Relaxed structures: amorphous Ge45Si16Se39

A learned potential made each cell by melting and quenching, and DFT then relaxed it at 0 K.

A cell of the glass, with its volume free (45 Ge, 39 Se and 16 Si atoms), relaxed in r2SCAN+rVV10:
100
Lattice="13.6006 0 0 0 13.6006 0 0 0 13.6006" pbc="T T T"
Se 10.384 2.831 0.137
Se 1.884 7.591 0.458
Si 8.488 4.012 0.592
Se 5.11 12.114 0.609
Si 6.839 2.384 0.662
Se 4.957 3.747 0.667
Si 7.784 7.329 0.699
Si 9.967 8.161 0.782
Se 1.442 11.17 0.779
Se 11.531 6.442 0.93
Ge 13.417 8.797 1.017
Si 5.929 10.16 1.436
Si 13.358 12.633 1.387
Ge 2.874 2.391 1.679
Ge 3.39 11.602 2.227
Ge 10.11 9.719 2.604
Se 0.463 0.771 2.659
Se 4.193 9.408 2.744
Ge 11.68 11.628 2.701
Ge 6.813 1.42 2.849
Se 2.021 4.432 2.789
Si 8.606 4.902 2.762
Se 7.102 6.656 2.788
Ge 7.819 10.616 2.84
Si 10.847 5.515 3.017
Se 12.033 3.556 3.244
Ge 8.016 12.987 3.427
Ge 4.431 1.565 3.463
Ge 10.381 13.46 3.723
Se 0.254 7.232 3.824
Ge 8.17 3.052 4.224
Ge 3.374 13.11 4.209
Si 10.501 2.195 4.363
Si 11.788 6.853 4.687
Ge 10.797 8.965 4.845
Se 6.897 9.699 4.855
Ge 0.917 13.325 4.883
Ge 12.378 10.908 5.009
Ge 2.656 4.526 5.059
Ge 4.653 2.932 5.498
Se 3.308 6.905 5.496
Ge 7.259 12.627 5.739
Se 1.022 10.309 5.853
Ge 4.826 12.361 6.034
Ge 0.99 7.652 6.108
Ge 11.066 12.736 6.051
Ge 8.879 9.347 6.247
Se 0.346 1.811 6.346
Ge 7.021 3.552 6.436
Ge 0.592 4.298 6.511
Ge 11.474 1.556 6.59
Se 6.398 6.639 6.738
Ge 12.084 5.708 6.811
Se 7.917 1.159 6.876
Se 9.698 5.113 6.998
Ge 9.128 11.625 7.018
Se 4.059 0.971 7.078
Ge 4.194 10.227 7.306
Si 7.396 8.315 7.79
Ge 4.229 6.882 7.923
Ge 0.134 10.936 8.272
Se 3.951 4.419 8.369
Se 11.271 9.058 8.549
Ge 11.514 3.033 8.678
Ge 1.619 4.78 8.736
Se 6.253 10.065 8.712
Se 1.608 12.985 8.866
Ge 12.343 6.933 9
Ge 2.083 9.301 8.991
Ge 3.749 11.905 9.133
Ge 7.625 0.439 9.228
Ge 5.014 0.502 9.316
Ge 9.271 5.503 9.322
Si 8.84 11.787 9.377
Ge 1.115 7.081 9.699
Ge 9.406 2.135 9.893
Se 7.695 3.871 9.944
Se 8.05 7.579 9.898
Se 11.037 12.513 10.026
Se 13.009 1.732 10.219
Ge 9.634 9.547 10.255
Si 1.218 3.048 10.359
Ge 3.341 1.823 10.678
Se 11.165 5.737 10.724
Se 3.168 10.376 11.004
Ge 1.29 12.203 11.376
Se 4.167 6.211 11.638
Ge 1.78 6.46 12.014
Ge 3.92 3.883 12.066
Si 9.416 1.455 12.189
Se 12.77 9.428 12.219
Si 10.682 13.083 12.23
Se 2.793 0.356 12.446
Si 10.547 9.528 12.536
Se 7.192 0.885 12.571
Se 1.435 3.96 12.561
Se 7.851 5.667 12.741
Se 12.686 0.2 13.139
Se 6.389 8.811 13.25
Se 9.47 11.488 13.29

A cell of the glass, with its volume free (45 Ge, 39 Se and 16 Si atoms), relaxed in r2SCAN+rVV10:
100
Lattice="13.866 0 0 0 13.866 0 0 0 13.866" pbc="T T T"
Ge 10.575 6.561 0.025
Si 0.484 8.126 0.15
Si 5.065 13.642 0.343
Se 2.755 8.246 0.428
Se 4.235 11.537 0.522
Se 10.135 11.4 0.625
Ge 11.581 4.532 0.773
Se 3.288 1.089 0.937
Ge 8.471 9.566 0.882
Si 5.74 3.93 0.983
Se 5.688 6.204 1.052
Se 7.15 0.158 1.305
Si 9.603 3.503 1.566
Se 10.424 1.383 1.878
Ge 9.902 7.93 1.976
Ge 13.46 7.333 2.213
Ge 12.264 11.197 2.24
Si 13.154 4.997 2.476
Se 1.092 3.635 2.641
Si 2.882 8.174 2.723
Ge 6.963 10.179 2.742
Si 4.825 11.28 2.711
Se 5.589 2.998 3.11
Ge 4.704 6.689 3.167
Ge 11.804 8.825 3.228
Si 7.083 13.458 3.573
Ge 9.56 4.56 3.695
Ge 8.598 6.798 3.697
Se 3.175 10.168 3.799
Se 1.171 7.497 3.996
Ge 6.511 8.063 3.95
Se 8.39 11.618 4.026
Se 4.91 13.075 4.126
Ge 11.846 5.12 4.467
Se 1.46 0.518 4.626
Ge 4.836 4.669 4.676
Ge 0.937 2.802 4.911
Se 13.506 11.367 5.135
Ge 7.988 1.061 5.299
Ge 8.595 3.387 5.501
Ge 11.802 7.416 5.484
Se 10.263 0.272 5.633
Se 9.418 7.886 5.711
Ge 13.382 13.729 5.884
Ge 2.775 4.013 6.033
Ge 12.711 3.52 6.082
Se 5.973 8.574 6.218
Ge 6.709 4.642 6.396
Ge 10.595 2.394 6.695
Se 1.671 5.992 6.857
Ge 7.38 6.883 7.135
Se 6.655 0.838 7.302
Ge 2.867 8.851 7.309
Se 10.623 10.83 7.27
Si 12.915 10.851 7.278
Se 3.256 11.286 7.842
Ge 13.54 5.011 7.909
Si 12.459 7.224 7.942
Ge 0.333 8.901 7.93
Se 2.932 0.812 8.28
Ge 6.969 3.039 8.275
Ge 3.068 3.213 8.34
Se 13.65 12.68 8.525
Se 10.772 2.067 9.031
Se 7.785 10.628 9.268
Si 10.01 10.05 9.354
Si 1.663 11.589 9.38
Ge 6.952 6.71 9.528
Ge 10.634 7.672 9.64
Ge 5.056 3.337 9.749
Ge 1.222 4.222 9.72
Ge 8.931 3.338 9.84
Ge 3.041 8.06 9.851
Ge 9.069 5.77 10.302
Se 0.887 9.579 10.272
Si 2.492 0.875 10.501
Ge 6.773 8.895 10.609
Se 0.479 2.024 10.689
Se 5.049 5.565 10.667
Se 11.247 11.522 10.705
Se 4.561 9.436 11.238
Ge 2.275 5.95 11.361
Se 2.105 12.661 11.356
Si 4.351 1.883 11.552
Ge 7.811 2.195 11.787
Se 5.594 13.834 11.99
Se 9.461 0.413 12.101
Ge 10.722 8.156 12.088
Se 13.847 6.775 12.274
Ge 8.206 8.429 12.557
Se 11.981 3.161 12.724
Ge 11.477 10.342 12.734
Ge 8.504 5.934 12.766
Ge 0.391 1.972 13.308
Si 11.043 1.105 13.52
Se 2.11 4.332 13.474
Se 12.797 13.605 13.477
Si 3.933 2.973 13.605
Ge 7.88 3.732 13.749
Se 13.685 10.401 13.851

A cell of the glass, with its volume free (45 Ge, 39 Se and 16 Si atoms), relaxed in r2SCAN+rVV10:
100
Lattice="13.7461 0 0 0 13.7461 0 0 0 13.7461" pbc="T T T"
Se 8.985 2.141 0.288
Se 11.597 5.07 0.426
Si 8.197 8.097 0.372
Ge 1.316 8.32 0.358
Ge 12.641 2.966 0.468
Se 5.959 8.575 0.507
Ge 4.005 0.417 0.624
Ge 3.518 4.27 0.575
Se 9.566 9.892 0.581
Si 8.696 13.543 0.819
Se 1.657 0.592 0.916
Se 10.956 13.153 0.926
Ge 1.329 3.012 1.078
Se 2.028 10.506 1.166
Ge 10.91 1.7 1.872
Ge 0.84 6.304 1.86
Se 8.633 6.444 1.895
Ge 0.007 11.736 2.145
Ge 5.188 13.38 2.728
Si 10.07 9.922 2.801
Ge 7.706 13.555 3.01
Se 4.807 3.911 3.302
Se 2.766 6.901 3.326
Ge 12.405 9.95 3.317
Si 1.108 3.308 3.466
Ge 13.071 7.593 3.523
Si 9.272 7.847 3.586
Ge 4.342 1.65 3.96
Si 9.027 11.693 3.991
Ge 1.483 12.638 4.037
Ge 9.429 1.515 4.085
Si 2.853 4.794 4.165
Se 12.724 3.682 4.331
Se 8.444 3.782 4.297
Si 3.815 12.117 4.35
Ge 1.852 1.28 4.46
Se 3.959 9.847 4.627
Se 10.997 6.71 4.706
Se 7.37 8.22 4.81
Se 10.863 12.903 4.819
Ge 12.15 10.982 5.572
Ge 0.423 7.686 5.736
Ge 8.562 10.111 5.788
Ge 0.728 11.62 6.165
Ge 4.979 1.569 6.272
Ge 2.148 9.513 6.26
Si 8.742 3.423 6.52
Ge 3.001 4.863 6.542
Se 4.4 12.943 6.451
Si 13.353 3.566 6.576
Si 1.136 1.732 6.72
Ge 11.9 8.126 6.834
Ge 6.731 5.877 6.937
Se 10.175 1.693 6.989
Ge 0.79 5.629 7.049
Ge 10.59 10.153 7.328
Se 6.985 11.052 7.414
Ge 3.16 2.636 7.462
Se 6.669 3.149 7.522
Se 9.759 5.129 7.655
Ge 4.445 6.198 7.897
Ge 0.758 13.399 7.864
Ge 11.482 3.42 8.065
Ge 3.473 8.483 8.152
Ge 5.737 9.393 8.628
Se 7.484 7.597 8.844
Se 11.917 7.343 9.127
Se 12.525 13.564 9.059
Ge 0.48 6.694 9.267
Ge 8.815 10.686 9.308
Se 2.509 12.22 9.312
Se 8.848 13.151 9.279
Ge 12.378 11.141 9.375
Si 3.766 2.61 9.722
Se 5.321 0.921 9.959
Ge 4.242 4.942 10.117
Ge 1.902 8.617 10.07
Se 9.102 2.86 10.562
Ge 11.311 3.863 10.552
Ge 0.874 10.815 10.634
Se 5.806 10.476 10.742
Si 3.46 13.714 10.88
Si 6.9 6.959 11.024
Se 2.072 1.763 11.065
Se 0.542 5.02 11.061
Se 6.375 4.795 11.247
Si 9.544 12.988 11.404
Se 11.013 11.243 11.534
Si 10.045 1.446 12.043
Se 12.329 1.915 11.972
Ge 12.009 6.044 11.953
Se 8.891 7.454 12.018
Ge 5.257 8.461 11.983
Ge 2.823 5.389 12.078
Ge 2.861 7.838 12.182
Se 3.949 12.433 12.671
Se 7.688 12.634 12.75
Se 13.058 8.961 12.97
Ge 0.221 11.321 13.142
Se 4.991 2.424 13.604

A cell of the glass, with its volume free (45 Ge, 39 Se and 16 Si atoms), relaxed in r2SCAN+rVV10:
100
Lattice="13.7158 0 0 0 13.7158 0 0 0 13.7158" pbc="T T T"
Ge 7.032 0.935 0.304
Ge 1.348 12.498 0.516
Se 3.667 12.139 0.878
Ge 4.577 0.892 1.088
Ge 4.107 7.108 1.328
Se 11.835 6.505 1.418
Se 10.146 11.499 1.378
Ge 12.491 4.101 1.518
Ge 3.202 4.743 1.485
Se 6.487 7.142 1.642
Se 6.429 10.819 1.558
Se 5.381 3.631 1.737
Se 8.848 3.817 2.135
Ge 1.183 9.054 2.091
Ge 0.329 11.335 2.473
Ge 8.176 1.33 2.596
Ge 1.107 3.854 2.559
Ge 8.182 12.106 2.76
Ge 13.172 7.54 3.022
Si 3.429 8.708 2.972
Se 12.432 1.249 3.148
Ge 11.666 11.306 3.198
Si 5.027 10.495 3.343
Se 9.286 8.316 3.414
Ge 3.855 0.942 3.478
Ge 5.985 2.23 3.693
Ge 0.461 5.638 4.15
Ge 11.507 9.001 4.092
Ge 10.247 1.166 4.176
Si 8.324 10.189 4.319
Ge 1.991 2.321 4.407
Ge 3.944 12.391 4.449
Ge 1.53 11.94 4.517
Se 4.09 7.216 4.68
Ge 0.325 0.399 4.802
Se 10.353 5.138 4.844
Se 6.246 9.714 5.128
Ge 10.75 12.628 5.145
Se 6.477 4.049 5.199
Si 2.166 6.393 5.576
Si 10.472 3.048 5.784
Si 12.447 5.246 5.765
Se 7.202 0.482 6.042
Ge 9.502 10.782 6.29
Ge 1.136 10.408 6.44
Ge 11.449 9.296 6.515
Se 12.563 3.167 6.748
Se 2.29 4.369 6.686
Se 12.484 13.314 6.7
Si 7.111 2.632 6.847
Ge 1.181 8.034 6.955
Ge 4.272 12.559 6.955
Se 3.423 1.107 7.246
Ge 12.586 7.163 7.314
Se 9.192 2.974 7.688
Ge 12.829 10.96 7.715
Ge 6.441 12.98 8.028
Si 2.553 11.346 8.097
Se 7.054 9.123 8.326
Ge 8.183 11.234 8.278
Se 4.698 6.508 8.63
Ge 3.664 4.328 8.656
Ge 5.773 2.926 8.823
Ge 2.495 7.819 9.026
Se 1.052 12.719 9.211
Si 2.439 0.804 9.345
Se 8.471 5.942 9.266
Se 12.496 6.102 9.474
Se 3.621 9.874 9.513
Se 0.878 2.414 9.876
Ge 6.08 0.725 10.046
Ge 6.409 5.028 9.993
Si 8.124 8.063 10.035
Si 9.343 11.099 10.373
Se 10.682 2.413 10.522
Ge 0.902 6.515 10.494
Se 10.174 8.97 10.489
Se 11.189 12.431 10.516
Ge 2.14 4.34 10.611
Ge 3.93 0.04 11.056
Si 10.16 0.468 11.572
Se 6.59 8.27 11.725
Ge 7.795 0.061 11.777
Se 7.771 11.415 11.992
Ge 3.938 11.311 12.109
Se 1.317 10.88 12.286
Ge 5.756 4.766 12.393
Se 7.45 2.988 12.495
Se 13.695 7.399 12.536
Si 11.121 2.93 12.707
Ge 3.345 4.006 12.767
Se 13.025 4.07 12.769
Se 3.604 8.006 12.833
Ge 3.25 1.542 12.883
Se 9.254 6.194 12.989
Si 7.043 6.61 13.247
Se 0.938 0.955 13.397
Si 1.536 8.798 13.406
Se 10.967 0.846 13.695
Si 9.253 4.014 13.679

A cell of the glass, with its volume free (45 Ge, 39 Se and 16 Si atoms), relaxed in r2SCAN+rVV10:
100
Lattice="13.7802 0 0 0 13.7802 0 0 0 13.7802" pbc="T T T"
Ge 8.522 7.256 0.09
Ge 9.206 9.573 0.085
Ge 2.023 3.915 0.236
Ge 2.038 13.665 0.286
Ge 8.338 3.713 0.355
Ge 4.562 13.725 0.376
Se 13.16 3.772 0.625
Si 5.159 7.681 0.924
Se 1.743 6.184 1.004
Ge 4.074 9.875 1.022
Se 10.348 6.067 1.243
Se 5.601 11.707 1.154
Se 9.798 0.465 1.317
Si 4.195 3.552 1.52
Ge 11.319 12.334 1.668
Se 7.073 7.21 2.059
Se 1.084 0.97 2.193
Ge 9.909 10.404 2.204
Ge 0.426 10.532 2.215
Ge 4.842 1.403 2.318
Si 3.571 6.671 2.281
Ge 13.062 8.345 2.315
Ge 2.663 10.187 3.039
Si 8.7 13.705 3.289
Se 4.158 4.819 3.425
Se 7.972 3.353 3.5
Se 8.173 11.528 3.454
Si 6.871 1.35 3.636
Ge 10.953 8.739 3.634
Ge 2.954 0.602 3.652
Ge 12.766 11.925 3.703
Si 2.634 7.993 3.951
Se 0.468 7.254 4.183
Se 11.491 4.214 4.311
Ge 2.936 12.105 4.517
Ge 9.287 6.913 4.55
Si 9.772 2.879 4.908
Se 10.094 0.592 4.98
Se 7.515 8.825 5.108
Se 11.651 10.442 5.194
Se 5.117 11.536 5.205
Se 13.427 13.488 5.389
Se 2.419 1.708 5.645
Se 6.385 1.36 5.94
Ge 4.442 3.103 5.98
Se 6.784 5.324 5.983
Se 3.724 7.691 6.006
Si 6.028 7.416 6.213
Si 1.369 12.294 6.34
Ge 11.619 4.773 6.772
Si 5.645 13.052 6.769
Se 10.219 7.067 6.904
Se 0.812 10.116 6.881
Se 9.565 3.331 7.143
Se 7.657 12.017 7.251
Ge 8.508 9.26 7.405
Ge 8.255 5.684 7.982
Se 1.341 4.959 8.134
Ge 4.225 2.536 8.415
Se 6.568 7.96 8.375
Si 1.919 13.389 8.401
Ge 4.287 0.078 8.611
Se 0.58 1.47 8.743
Ge 2.806 6.857 8.899
Se 3.94 9.975 8.927
Si 1.676 10.154 8.981
Si 2.077 3.164 9.282
Se 8.849 0.908 9.36
Ge 7.812 12.5 9.581
Se 5.806 3.742 9.736
Se 0.724 8.235 9.828
Se 1.086 12.031 10.109
Se 10.902 9.371 10.388
Ge 5.505 12.934 10.518
Ge 9.374 11.144 10.98
Ge 10.912 4.915 11.115
Ge 4.454 10.777 11.149
Se 11.67 2.472 11.162
Se 11.279 12.852 11.229
Ge 3.287 6.218 11.335
Si 9.867 0.983 11.38
Ge 7.647 6.741 11.547
Ge 2.622 3.848 11.587
Se 8.561 4.273 11.644
Se 6.551 9.632 11.572
Ge 4.919 2.918 11.83
Se 1.176 1.077 12.212
Ge 1.566 7.828 12.236
Si 5.816 0.735 12.252
Ge 5.386 6.428 12.656
Ge 11.43 9.375 12.76
Ge 2.657 10.019 12.796
Ge 7.785 11.343 12.916
Ge 8.117 1.373 13.07
Ge 12.313 11.684 13.24
Ge 12.748 1.508 13.321
Si 11.904 5.516 13.376
Ge 13.123 7.644 13.578
Ge 5.854 4.229 13.691
Ge 0.928 11.514 13.772

A cell of the glass, with its volume free (45 Ge, 39 Se and 16 Si atoms), relaxed in r2SCAN+rVV10:
100
Lattice="13.6152 0 0 0 13.6152 0 0 0 13.6152" pbc="T T T"
Ge 12.359 8.414 0.288
Ge 8.8 9.432 0.283
Ge 1.191 7.958 0.37
Ge 4.783 10.652 0.632
Ge 2.271 10.18 0.723
Ge 11.864 11.733 1.325
Se 10.001 13.367 1.285
Ge 2.774 3.072 1.636
Se 0.728 4.527 1.583
Se 6.646 9.249 1.641
Se 5.342 12.73 1.683
Se 10.52 5.863 1.866
Se 1.806 0.501 1.962
Si 9.701 3.755 1.952
Ge 10.88 9.46 2.038
Si 1.781 6.459 2.174
Ge 6.543 1.874 2.375
Se 4.049 6.254 2.598
Se 11.413 2.599 2.93
Ge 1.396 10.901 2.912
Ge 13.482 12.806 3.013
Ge 8.398 0.223 3.14
Si 3.686 13.386 3.165
Se 7.831 4.023 3.415
Si 7.355 9.69 3.817
Se 13.467 9.394 3.949
Se 4.891 1.371 4.246
Si 0.898 7.397 4.155
Se 8.576 7.829 4.342
Si 10.085 1.461 4.397
Se 3.22 11.497 4.378
Ge 8.376 11.784 4.482
Se 10.719 11.334 4.796
Si 3.701 5.968 4.866
Se 12.735 6.186 4.911
Se 5.492 9.312 5.083
Se 2.522 4.021 5.253
Si 8.865 3.201 5.353
Si 13.494 13.169 5.525
Se 2.547 7.744 5.725
Si 11.173 13.443 5.676
Se 1.676 0.905 5.771
Si 6.813 7.618 5.827
Se 5.675 5.6 5.974
Ge 0.42 4.704 6.207
Se 9.717 5.106 6.253
Se 12.667 2.776 6.464
Se 7.415 2.294 6.829
Ge 7.723 12.23 6.815
Se 0.132 11.622 7.162
Ge 5.344 13.013 7.295
Ge 2.407 12.775 7.425
Ge 9.821 13.268 7.633
Ge 10.928 3.732 7.825
Se 7.619 7.962 7.937
Ge 0.113 8.195 7.862
Si 7.338 10.243 8.12
Se 0.778 5.699 8.4
Ge 9.24 1.884 8.463
Se 11.294 7.532 8.459
Se 5.147 10.789 8.485
Se 10.792 11.722 9.148
Se 3.886 2.553 9.181
Se 4.029 7.493 9.29
Ge 5.727 0.739 9.447
Ge 1.971 0.8 9.439
Ge 12.072 5.35 9.388
Se 0.04 2.238 9.633
Ge 8.899 10.434 9.943
Ge 6.783 4.548 10.001
Ge 7.59 2.19 10.266
Ge 0.462 8.745 10.34
Se 9.24 5.001 10.412
Ge 10.412 8.609 10.492
Se 2.199 10.473 10.61
Ge 4.362 9.136 11.04
Si 3.301 6.18 11.064
Si 3.741 3.804 11.235
Ge 11.5 0.291 11.314
Ge 4.942 13.434 11.587
Ge 12.262 9.603 11.745
Ge 2.563 0.232 11.788
Ge 12.944 5.177 11.791
Si 9.588 6.779 11.751
Ge 1.129 6.867 11.752
Ge 0.165 2.883 11.94
Ge 5.688 11.13 11.965
Ge 8.153 11.145 12.172
Se 5.733 3.988 12.334
Ge 12.53 11.931 12.489
Ge 9.341 13.293 12.541
Si 7.918 1.577 12.602
Ge 1.416 11.818 12.609
Ge 2.397 2.507 12.786
Se 4.373 7.353 12.752
Se 7.755 7.473 12.821
Se 12.415 1.576 13.309
Ge 11.347 6.287 13.279
Ge 5.616 1.522 13.4
Se 9.063 3.475 13.407
